Relaxed structures: R-3 NiTiO3(0001) on R-3m RbNdSe2(0001)

3 cells of NiTiO3(0001) on 4 of RbNdSe2(0001), with [1-100] along [1-210]; the film is strained by −0.1% and −0.1% in the plane and +0.2% along its normal. The learned potential PET-MAD placed the film on the substrate, for up to three pairs of terminations. DFT then relaxed up to 6 Å on each side of the interface, with the rest of the substrate held and the rest of the film rigid, and the same atoms of each slab alone.

The interface (12 Nd, 24 Ni, 72 O, 12 Rb, 24 Se and 24 Ti atoms), relaxed in r2SCAN+rVV10:
168
Lattice="-8.6877 0 0 4.3439 -7.5238 0 0 0 56" pbc="T T F"
Rb -2.2 -3.78 7.063
Rb -4.372 -0.018 7.063
Se -4.349 -5.018 9.132
Se -0.003 -5.016 9.1
Se -6.521 -1.257 9.132
Se -2.175 -1.254 9.1
Nd -2.192 -6.28 10.776
Nd 2.187 -6.261 10.75
Nd -4.364 -2.518 10.776
Nd 0.015 -2.499 10.75
Se -2.172 -3.762 12.422
Se 2.172 -3.762 12.422
Se -4.344 0 12.422
Se 0 0 12.422
Rb -4.344 -5.016 14.773
Rb 0 -5.016 14.773
Rb -6.516 -1.254 14.773
Rb -2.172 -1.254 14.773
Se -2.172 -6.27 17.124
Se 2.172 -6.27 17.124
Se -4.344 -2.508 17.124
Se 0 -2.508 17.124
Nd -2.172 -3.762 18.735
Nd 2.172 -3.762 18.735
Nd -4.344 0 18.735
Nd 0 0 18.735
Se -4.344 -5.016 20.346
Se 0 -5.016 20.346
Se -6.516 -1.254 20.346
Se -2.172 -1.254 20.346
Rb -2.172 -6.27 22.697
Rb 2.172 -6.27 22.697
Rb -4.344 -2.508 22.697
Rb 0 -2.508 22.697
Se 2.119 -3.744 25.036
Se -0.006 -0.064 25.037
Se 0.014 -7.52 25.105
Se -2.08 -3.716 25.086
Nd -4.343 -5.022 26.563
Nd 0.038 -5.036 26.744
Nd -6.513 -1.258 26.68
Nd -2.176 -1.217 26.734
Se -2.185 -6.311 28.123
Se -4.383 -2.504 28.127
Se 2.268 -6.226 28.194
Se 0.011 -2.546 28.897
Rb 0.102 -7.469 30.267
Rb -2.866 -4.162 30.327
Ni 0.273 -2.473 31.371
O -2.518 -5.907 32.541
O 3.063 -5.823 32.517
O 0.337 -5.715 32.499
O 1.725 -3.368 32.483
O -1.223 -3.289 32.492
O -2.554 -0.911 32.487
O -5.617 -0.803 32.51
O 0.356 -0.774 32.481
O -4.009 -3.188 32.559
Ti 3.21 -7.515 33.207
Ti -1.13 -4.942 33.297
Ti -5.562 -2.483 33.25
Ni 0.293 -7.49 33.398
Ni -4.059 -4.986 33.352
Ti 1.7 -4.951 33.669
Ti -2.553 -2.436 33.729
Ti -6.965 -0.024 33.687
O -4.128 -6.704 34.628
O 1.8 -6.686 34.637
O -5.519 -4.056 34.638
O -1.16 -6.591 34.662
O 0.219 -4.277 34.706
O -2.525 -4.171 34.657
O -4.103 -1.665 34.665
O -6.796 -1.639 34.7
O -1.222 -1.497 34.694
Ni 0.296 -2.472 35.645
Ni 0.294 -7.483 35.816
Ni -4.055 -4.977 35.801
Ni 3.178 -7.488 36.055
Ni -1.144 -4.987 36.08
Ni -5.497 -2.457 36.068
O 0.353 -5.933 37.077
O -2.735 -5.805 37.075
O 3.263 -5.702 37.076
O -3.991 -3.425 37.077
O 1.609 -3.297 37.075
O -1.081 -3.194 37.076
O 0.353 -0.917 37.077
O -2.735 -0.789 37.075
O -5.425 -0.686 37.076
Ti -2.602 -7.485 37.877
Ti 1.741 -4.977 37.877
Ti -2.602 -2.469 37.877
Ti 0.293 -7.484 38.489
Ti -4.051 -4.976 38.489
Ti 0.293 -2.468 38.489
O -1.229 -6.761 39.29
O -3.918 -6.656 39.29
O 1.682 -6.53 39.289
O -5.573 -4.253 39.29
O 0.426 -4.148 39.29
O -2.662 -4.022 39.289
O -1.229 -1.745 39.29
O -3.918 -1.641 39.29
O -7.005 -1.514 39.289
Ni 3.19 -7.485 40.242
Ni -1.154 -4.977 40.242
Ni -5.498 -2.469 40.242
Ni -2.602 -7.485 40.686
Ni 1.742 -4.977 40.686
Ni -2.602 -2.47 40.686
O 3.248 -5.933 41.639
O 0.161 -5.805 41.638
O -2.529 -5.702 41.639
O -1.095 -3.425 41.639
O -4.183 -3.297 41.638
O 1.815 -3.194 41.639
O -5.439 -0.917 41.639
O 0.161 -0.789 41.638
O -2.529 -0.686 41.639
Ti 0.293 -7.485 42.439
Ti -4.05 -4.977 42.439
Ti 0.293 -2.469 42.439
Ti 3.189 -7.484 43.051
Ti -1.155 -4.976 43.051
Ti -5.498 -2.468 43.051
O 1.667 -6.761 43.852
O -1.022 -6.656 43.852
O -4.11 -6.53 43.852
O -2.677 -4.253 43.852
O -5.366 -4.148 43.852
O 0.234 -4.022 43.852
O -7.021 -1.745 43.852
O -1.022 -1.641 43.852
O -4.11 -1.514 43.852
Ni -2.603 -7.484 44.797
Ni 1.741 -4.977 44.797
Ni -2.603 -2.469 44.797
Ni 0.293 -7.484 45.317
Ni -4.051 -4.977 45.317
Ni 0.293 -2.469 45.317
O -2.532 -5.925 46.28
O 3.058 -5.818 46.281
O 0.354 -5.695 46.28
O 1.812 -3.417 46.28
O -1.286 -3.31 46.281
O -3.99 -3.187 46.28
O -2.532 -0.909 46.28
O -5.63 -0.802 46.281
O 0.354 -0.679 46.28
Ti 3.189 -7.485 47.149
Ti -1.155 -4.977 47.149
Ti -5.499 -2.469 47.149
Ti -2.604 -7.485 47.655
Ti 1.74 -4.977 47.655
Ti -2.604 -2.469 47.655
O -4.104 -6.832 48.49
O 1.922 -6.601 48.489
O -1.288 -6.514 48.488
O 0.24 -4.324 48.49
O -2.422 -4.093 48.489
O -5.632 -4.006 48.488
O -4.104 -1.816 48.49
O -6.766 -1.585 48.489
O -1.288 -1.498 48.488
Ni 0.292 -7.485 48.842
Ni -4.052 -4.977 48.842
Ni 0.292 -2.469 48.842

The strained slab of R-3 NiTiO3(0001) alone (24 Ni, 72 O and 24 Ti atoms), relaxed in r2SCAN+rVV10:
120
Lattice="-8.6877 0 0 4.3439 -7.5238 0 0 0 30.24" pbc="T T F"
Ni 0.296 -7.487 6.719
Ni -4.048 -4.979 6.719
Ni 0.296 -2.472 6.719
O -2.526 -5.918 7.177
O 3.065 -5.828 7.177
O 0.348 -5.7 7.177
O 1.818 -3.411 7.177
O -1.279 -3.32 7.177
O -3.996 -3.192 7.177
O -2.526 -0.902 7.177
O -5.622 -0.812 7.177
O 0.348 -0.684 7.177
Ti 3.192 -7.488 7.996
Ti -1.152 -4.979 7.996
Ti -5.497 -2.472 7.996
Ti -2.6 -7.487 8.507
Ti 1.743 -4.98 8.507
Ti -2.601 -2.471 8.507
O -4.115 -6.766 9.369
O 1.875 -6.651 9.369
O -1.219 -6.537 9.369
O 0.229 -4.258 9.369
O -2.468 -4.143 9.369
O -5.563 -4.029 9.369
O -4.115 -1.75 9.369
O -6.812 -1.635 9.369
O -1.219 -1.521 9.369
Ni 0.295 -7.487 10.337
Ni -4.049 -4.979 10.337
Ni 0.295 -2.472 10.337
Ni 3.191 -7.487 10.774
Ni -1.153 -4.979 10.774
Ni -5.497 -2.471 10.774
O 0.353 -5.935 11.735
O -2.734 -5.807 11.733
O 3.264 -5.704 11.734
O -3.991 -3.426 11.735
O 1.61 -3.3 11.733
O -1.08 -3.196 11.734
O 0.353 -0.919 11.735
O -2.734 -0.792 11.733
O -5.424 -0.688 11.734
Ti -2.602 -7.487 12.534
Ti 1.742 -4.979 12.534
Ti -2.602 -2.471 12.534
Ti 0.294 -7.486 13.147
Ti -4.05 -4.978 13.147
Ti 0.294 -2.47 13.147
O -1.228 -6.763 13.947
O -3.917 -6.658 13.948
O 1.683 -6.532 13.947
O -5.572 -4.255 13.947
O 0.427 -4.15 13.948
O -2.661 -4.024 13.947
O -1.228 -1.747 13.947
O -3.917 -1.643 13.948
O -7.005 -1.516 13.947
Ni 3.19 -7.487 14.9
Ni -1.153 -4.979 14.9
Ni -5.497 -2.471 14.9
Ni -2.601 -7.487 15.344
Ni 1.743 -4.979 15.344
Ni -2.601 -2.472 15.344
O 3.249 -5.935 16.297
O 0.162 -5.807 16.295
O -2.528 -5.704 16.296
O -1.095 -3.426 16.297
O -4.182 -3.3 16.295
O 1.816 -3.196 16.296
O -5.439 -0.919 16.297
O 0.162 -0.792 16.295
O -2.528 -0.688 16.296
Ti 0.294 -7.487 17.096
Ti -4.05 -4.979 17.096
Ti 0.294 -2.471 17.096
Ti 3.19 -7.486 17.709
Ti -1.154 -4.978 17.709
Ti -5.498 -2.47 17.709
O 1.668 -6.763 18.509
O -1.021 -6.658 18.51
O -4.109 -6.532 18.509
O -2.676 -4.255 18.509
O -5.365 -4.15 18.51
O 0.235 -4.024 18.509
O -7.02 -1.747 18.509
O -1.021 -1.643 18.51
O -4.109 -1.516 18.509
Ni -2.602 -7.487 19.454
Ni 1.742 -4.979 19.454
Ni -2.602 -2.471 19.454
Ni 0.294 -7.487 19.975
Ni -4.05 -4.979 19.975
Ni 0.294 -2.471 19.975
O -2.532 -5.927 20.938
O 3.058 -5.82 20.939
O 0.355 -5.697 20.937
O 1.812 -3.419 20.938
O -1.286 -3.312 20.939
O -3.989 -3.189 20.937
O -2.532 -0.911 20.938
O -5.63 -0.804 20.939
O 0.355 -0.682 20.937
Ti 3.189 -7.487 21.807
Ti -1.155 -4.979 21.807
Ti -5.499 -2.471 21.807
Ti -2.604 -7.487 22.313
Ti 1.74 -4.979 22.313
Ti -2.604 -2.471 22.313
O -4.103 -6.834 23.147
O 1.923 -6.603 23.146
O -1.287 -6.516 23.145
O 0.241 -4.326 23.147
O -2.421 -4.095 23.146
O -5.631 -4.008 23.145
O -4.103 -1.818 23.147
O -6.765 -1.587 23.146
O -1.287 -1.5 23.145
Ni 0.293 -7.487 23.5
Ni -4.051 -4.979 23.5
Ni 0.293 -2.471 23.5
